Relaxed surfaces of MgHfO3 (R3c)

Miller indices refer to the conventional cell with roughly a = 5.3 Å, c = 14.3 Å. A slab's termination, or an adsorbate's site, needn't be the most stable one. Unless it was free, the lattice is the bulk crystal's, which may come from another functional.

A (0001) slab (24 Hf, 24 Mg and 72 O atoms), relaxed in r2SCAN with the first 56 atoms held:
120
Lattice="10.5247 0 0 -5.2623 9.1147 0 0 0 30.05" pbc="T T F"
O -0.77 1.389 12.235
O 4.492 1.389 12.235
O 1.813 3.196 12.235
O 7.076 3.196 12.235
O -1.043 4.53 12.235
O 4.219 4.53 12.235
O -3.401 5.947 12.235
O 1.861 5.947 12.235
O -0.818 7.753 12.235
O 4.444 7.753 12.235
O -3.674 9.087 12.235
O 1.588 9.087 12.235
Mg 2.631 1.519 13.079
Mg 7.894 1.519 13.079
Mg 0 6.076 13.079
Mg 5.262 6.076 13.079
Hf 0 0 13.704
Hf 5.262 0 13.704
Hf -2.631 4.557 13.704
Hf 2.631 4.557 13.704
O 3.449 0.157 14.603
O 8.712 0.157 14.603
O 1.043 1.492 14.603
O 6.305 1.492 14.603
O 3.401 2.908 14.603
O 8.664 2.908 14.603
O 0.818 4.715 14.603
O 6.08 4.715 14.603
O -1.588 6.049 14.603
O 3.674 6.049 14.603
O 0.77 7.466 14.603
O 6.033 7.466 14.603
Mg 0 3.038 15.447
Mg 5.262 3.038 15.447
Mg -2.631 7.596 15.447
Mg 2.631 7.596 15.447
Hf 2.631 1.519 16.072
Hf 7.894 1.519 16.072
Hf 0 6.076 16.072
Hf 5.262 6.076 16.072
O -0.818 1.677 16.971
O 4.444 1.677 16.971
O 1.588 3.011 16.971
O 6.851 3.011 16.971
O -0.77 4.427 16.971
O 4.492 4.427 16.971
O -3.449 6.234 16.971
O 1.813 6.234 16.971
O -1.043 7.568 16.971
O 4.219 7.568 16.971
O -3.401 8.985 16.971
O 1.861 8.985 16.971
Mg 0 0 17.815
Mg 5.262 0 17.815
Mg -2.631 4.557 17.815
Mg 2.631 4.557 17.815
Mg 5.262 3.038 7.344
O 3.621 1.954 7.437
O 7.022 2.158 7.437
O 5.145 5.002 7.437
Hf 2.804 1.575 9.097
Hf 7.758 1.641 9.097
Hf 5.225 5.898 9.097
Hf 0 6.076 9.163
O 0.867 1.654 9.823
O -4.264 7.536 9.823
O 3.396 9.039 9.823
O -1.657 3.075 9.906
O 0.819 4.555 9.905
O -1.728 6.128 9.905
O 3.428 6.142 9.906
O 0.908 7.547 9.905
O -1.771 9.012 9.906
O 6.05 1.584 10.018
O 3.61 3.083 10.018
O 6.128 4.447 10.019
Mg 0 0 10.614
Mg -2.609 4.551 10.824
Mg 2.626 4.58 10.824
Mg -0.017 9.099 10.824
Hf -0.003 2.978 11.183
Hf -2.682 7.628 11.183
Hf 2.685 7.623 11.183
Hf 5.262 3.038 11.282
Hf 0.05 3.004 18.38
Hf 5.267 3.099 18.381
Hf -2.63 7.595 18.412
Hf 2.576 7.569 18.38
O 3.492 3.212 19.315
O 1.037 4.485 19.316
O 3.366 5.975 19.316
O 0.838 1.36 19.364
O 6.069 1.445 19.419
O -1.783 3.137 19.419
O 6.297 4.603 19.364
O -1.859 6.005 19.438
O -4.394 7.722 19.438
O 0.759 7.709 19.365
O -1.64 9.06 19.437
O 3.608 9.09 19.419
Mg 2.714 1.645 20.275
Mg 0.068 5.942 20.276
Mg 5.112 6.086 20.276
Hf 5.337 0.14 20.696
Mg 7.894 1.519 20.742
Hf -2.547 4.423 20.696
Hf 5.104 9.109 20.695
Hf 2.632 4.557 20.849
O 1.858 2.919 21.643
O 4.437 4.707 21.643
O 1.599 6.046 21.644
O 4.223 1.39 21.697
O -0.908 4.763 21.698
O 4.579 7.52 21.698
O 6.974 0.021 21.763
O 9.651 1.472 21.763
O 7.056 3.064 21.764
Mg 5.18 3.017 22.059
Mg 0.024 3.121 22.059
Mg 2.691 7.534 22.059
